Relaxed structures from a DFT study of interstitial F in amorphous InGaZnO4 of low density (5.24 g/cm³)

They can include metastable forms and reference structures, such as a clean host or a free molecule. Learned potentials proposed many of the starting structures, and made any amorphous part.

A periodic cell (FGa24In24O96Zn24, charge -1), relaxed in r2SCAN:
169
Lattice="13.4954 0 0 0 13.4954 0 0 0 13.4954" pbc="T T T"
O 9.739 1.525 0.147
Zn 11.715 1.669 0.06
O 4.7 11.045 0.219
In 8.878 13.131 0.188
O 4.548 0.932 0.347
Ga 6.018 7.764 0.324
O 1.994 12.592 0.432
O 12.983 0.21 0.633
O 12.811 10.4 0.606
Ga 0.725 5.961 0.723
O 2.518 6.306 0.735
O 2.012 9.572 0.717
Zn 8.486 2.758 0.839
O 6.086 5.952 0.785
O 0.614 4.123 0.971
Ga 11.067 10.531 1.046
Zn 8.937 8.343 1.139
O 10.553 12.268 1.07
In 5.773 12.563 1.077
Zn 2.17 2.955 1.188
Zn 3.044 11.089 1.271
O 4.656 8.03 1.575
Zn 0.375 9.12 1.561
O 3.792 3.704 1.692
O 7.769 12.44 1.796
Zn 1.063 0.034 1.889
In 4.235 5.724 1.852
O 13.392 7.128 1.868
O 11.82 2.084 2.077
O 10.231 7.512 2.289
In 11.641 13.459 2.347
Zn 13.069 3.492 2.405
In 4.454 1.883 2.489
O 2.116 1.495 2.608
Zn 11.639 6.356 2.631
O 8.793 3.144 2.667
O 8.501 9.4 2.854
O 11.245 10.216 2.929
O 5.052 13.464 2.861
O 11.454 4.491 2.982
Zn 4.855 9.281 3.023
O 6.076 10.812 2.98
Ga 7.896 11.105 3.075
O 5.999 3.094 3.163
O 13.302 12.542 3.196
Ga 10.47 2.677 3.277
O 3.41 10.787 3.286
O 10.163 0.769 3.545
Ga 10.11 8.86 3.537
O 0.439 9.538 3.527
Ga 12.762 10.897 3.838
O 4.416 5.784 3.866
Zn 0.555 7.481 3.878
Ga 7.573 2.798 4.006
O 0.367 3.57 4.199
O 2.318 7.821 4.317
In 4.903 11.996 4.291
O 8.963 11.77 4.444
O 12.509 6.552 4.524
Zn 2.215 9.775 4.451
In 1.786 2.197 4.565
Ga 8.96 0.093 4.74
O 3.827 2.525 4.826
In 5.155 4.163 4.861
O 5.048 8.65 4.934
In 12.132 4.41 5.022
O 7.671 1.308 5.068
O 10.536 3.053 5.108
O 10.351 8.404 5.277
O 7.198 3.99 5.424
In 3.814 7.013 5.451
O 12.262 11.073 5.595
O 6.389 11.197 5.719
Zn 10.425 11.585 5.882
O 1.917 0.887 6.122
Ga 6.244 9.405 6.054
O 4.363 12.951 6.092
O 2.135 10.584 6.284
Zn 4.075 1.391 6.425
In 11.905 7.284 6.39
O 9.883 13.434 6.391
Zn 10.558 1.8 6.636
O 4.622 5.361 6.552
O 7.593 8.347 6.752
Ga 9.343 8.798 6.765
Zn 2.545 12.518 6.844
O 12.086 5.226 6.941
O 0.013 8.45 6.917
O 12.365 2.206 7.101
In 7.384 2.942 7.174
In 0.112 10.623 7.166
O 2.993 7.714 7.288
O 9.659 10.507 7.321
O 5.564 2.025 7.513
In 5.724 11.974 7.546
In 0.732 1.299 7.789
O 1.081 3.453 7.814
O 10.505 7.827 7.845
O 5.543 9.658 7.826
Ga 12.773 3.829 7.91
In 3.441 9.693 7.862
O 0.866 12.561 7.933
O 8.994 1.994 8.021
Ga 1.31 7.759 8.012
Zn 8.794 13.443 8.073
Ga 5.116 5.295 8.306
O 3.756 11.733 8.421
F 3.265 1.099 8.46
O 6.842 4.572 8.546
Zn 6.79 8.063 8.569
O 12.377 10.847 8.832
O 7.045 12.928 8.765
Ga 10.56 10.772 8.927
Zn 1.92 4.62 9.021
O 0.846 6.317 9.021
O 1.641 9.365 8.981
O 5.381 6.922 9.176
O 10.069 12.504 9.226
O 3.833 4.445 9.326
In 5.237 1.371 9.435
O 8.366 7.163 9.519
Ga 10.118 7.786 9.649
O 13.348 1.043 9.655
O 12.198 3.791 9.653
Ga 7.81 5.413 9.918
In 0.087 12.412 9.923
Zn 8.809 2.362 10.042
O 9.895 9.54 10.201
Ga 3.545 12.124 10.232
O 9.2 4.278 10.252
Zn 10.896 5.003 10.291
O 7.007 1.822 10.526
Ga 12.133 2.107 10.483
O 11.476 6.804 10.463
O 10.422 1.424 10.667
O 5.025 13.122 10.675
Ga 1.822 9.654 10.836
Zn 6.947 12.472 10.843
In 0.124 6.713 10.911
O 3.546 10.364 10.883
O 2.137 13.088 10.88
Ga 10.479 13.077 10.914
O 1.719 4.237 11.014
Zn 5.179 6.641 11.046
Ga 3.537 3.877 11.113
O 4.217 2.168 11.222
O 6.838 10.54 11.169
O 0.58 10.863 11.297
O 6.955 5.77 11.495
O 12.171 12.745 11.499
O 1.641 7.999 11.627
O 9.14 12.169 11.815
In 8.661 10.014 11.945
Zn 5.171 10.175 12.046
O 4.497 5.036 12.142
O 12.494 2.761 12.181
O 4.866 8.107 12.321
In 5.982 1.607 12.377
Ga 0.591 3.664 12.414
In 2.881 0.607 12.539
O 13.429 5.585 12.572
O 6.923 13.314 12.843
O 1.779 2.29 12.949
Ga 6.222 4.798 12.86
In 0.066 11.983 13.004
O 6.929 3.2 13.353
In 3.032 8.093 13.351
O 7.554 8.548 13.375
O 9.981 9.567 13.472

A periodic cell (FGa24In24O96Zn24, charge -1), relaxed in HSE06:
169
Lattice="13.4954 0 0 0 13.4954 0 0 0 13.4954" pbc="T T T"
Zn 11.716 1.682 0.054
O 9.738 1.52 0.15
O 4.718 11.06 0.235
In 8.889 13.132 0.199
O 4.552 0.936 0.326
Ga 6.016 7.753 0.332
O 1.982 12.591 0.427
O 12.973 0.207 0.63
O 12.801 10.405 0.581
Ga 0.742 5.945 0.715
O 2.532 6.301 0.745
O 2.03 9.56 0.737
Zn 8.496 2.776 0.826
O 6.064 5.94 0.783
O 0.621 4.116 0.97
Zn 8.937 8.332 1.139
Ga 11.065 10.533 1.05
O 10.547 12.264 1.101
In 5.787 12.579 1.066
Zn 2.174 2.945 1.194
Zn 3.051 11.093 1.265
Zn 0.37 9.135 1.547
O 4.667 8.022 1.585
O 3.801 3.694 1.686
O 13.404 7.12 1.847
O 7.769 12.416 1.778
Zn 1.062 0.034 1.888
In 4.238 5.708 1.861
O 11.815 2.089 2.069
O 10.218 7.488 2.298
In 11.644 13.471 2.342
Zn 13.078 3.483 2.412
In 4.465 1.883 2.47
O 2.124 1.495 2.626
Zn 11.65 6.356 2.619
O 8.79 3.138 2.664
O 5.047 13.467 2.838
O 8.507 9.393 2.852
O 11.253 10.182 2.921
O 11.469 4.492 2.977
Zn 4.867 9.283 3.032
O 6.085 10.814 3.002
Ga 7.9 11.095 3.067
O 5.982 3.095 3.176
O 13.283 12.535 3.184
Ga 10.469 2.683 3.272
O 3.423 10.794 3.3
Ga 10.106 8.839 3.537
O 0.437 9.549 3.516
O 10.194 0.775 3.559
Ga 12.75 10.894 3.832
O 4.368 5.756 3.87
Zn 0.557 7.49 3.854
Ga 7.563 2.788 3.997
O 0.365 3.542 4.214
O 2.307 7.829 4.342
In 4.911 12.011 4.278
Zn 2.209 9.785 4.449
O 8.967 11.768 4.427
O 12.518 6.557 4.526
In 1.807 2.199 4.577
Ga 8.96 0.087 4.712
O 3.825 2.542 4.875
In 5.154 4.168 4.866
O 5.067 8.613 4.928
O 7.648 1.269 4.99
In 12.141 4.418 5.006
O 10.543 3.075 5.094
O 10.346 8.386 5.277
O 7.195 3.975 5.419
In 3.806 7.013 5.447
O 12.255 11.081 5.587
O 6.366 11.187 5.719
Zn 10.41 11.593 5.886
O 1.873 0.892 6.128
Ga 6.233 9.397 6.051
O 4.354 12.948 6.076
O 2.105 10.588 6.295
Zn 4.122 1.394 6.446
In 11.908 7.281 6.387
O 9.849 13.44 6.383
O 4.657 5.394 6.543
Zn 10.521 1.812 6.611
O 7.593 8.367 6.763
Ga 9.35 8.781 6.767
O 12.094 5.224 6.918
Zn 2.533 12.535 6.85
O 13.478 8.458 6.967
O 12.322 2.205 7.11
In 7.382 3.023 7.209
In 0.088 10.636 7.16
O 2.965 7.716 7.276
O 9.681 10.484 7.319
O 5.604 2.064 7.534
In 5.691 11.954 7.527
In 0.656 1.29 7.752
O 1.043 3.439 7.826
O 10.501 7.798 7.843
In 3.414 9.69 7.842
O 5.509 9.655 7.803
Ga 12.744 3.826 7.905
O 0.843 12.564 7.93
O 8.971 2.022 8.01
Ga 1.299 7.762 8.034
Zn 8.755 13.466 8.064
Ga 5.107 5.326 8.305
F 3.376 1.017 8.431
O 3.747 11.71 8.419
O 6.844 4.623 8.562
Zn 6.79 8.067 8.569
O 6.982 12.952 8.729
O 12.364 10.879 8.825
Ga 10.551 10.784 8.929
Zn 1.886 4.609 9.035
O 1.661 9.351 9.008
O 0.84 6.336 9.064
O 5.379 6.941 9.186
O 10.007 12.496 9.238
O 3.815 4.48 9.299
In 5.326 1.303 9.419
O 8.376 7.18 9.531
O 13.339 1.037 9.638
O 12.164 3.783 9.642
Ga 10.126 7.796 9.65
Ga 7.817 5.443 9.94
In 0.093 12.42 9.92
Zn 8.832 2.38 10.048
O 9.906 9.546 10.206
Ga 3.553 12.126 10.226
O 9.196 4.301 10.273
Zn 10.904 5.007 10.329
O 7.053 1.77 10.539
Ga 12.139 2.104 10.476
O 11.472 6.82 10.491
O 10.434 1.419 10.665
O 5.038 13.096 10.687
In 0.107 6.764 10.934
Ga 1.83 9.67 10.854
O 3.545 10.383 10.912
Zn 6.946 12.468 10.875
O 2.159 13.1 10.877
Ga 10.474 13.075 10.909
O 1.752 4.165 11.005
Ga 3.574 3.853 11.063
Zn 5.177 6.647 11.055
O 4.272 2.16 11.181
O 6.86 10.54 11.198
O 0.595 10.893 11.294
O 6.961 5.792 11.512
O 12.169 12.741 11.481
O 1.614 8.031 11.664
O 9.161 12.166 11.844
In 8.678 10.015 11.953
O 4.513 5.015 12.106
Zn 5.175 10.178 12.06
O 12.514 2.759 12.167
O 4.853 8.105 12.341
In 5.991 1.613 12.368
Ga 0.621 3.64 12.402
In 2.887 0.597 12.538
O 13.482 5.574 12.551
Ga 6.219 4.799 12.854
O 6.938 13.338 12.861
O 1.782 2.259 12.965
In 0.053 11.994 12.998
O 6.935 3.205 13.332
In 3.035 8.085 13.375
O 7.552 8.526 13.377
O 9.977 9.568 13.479
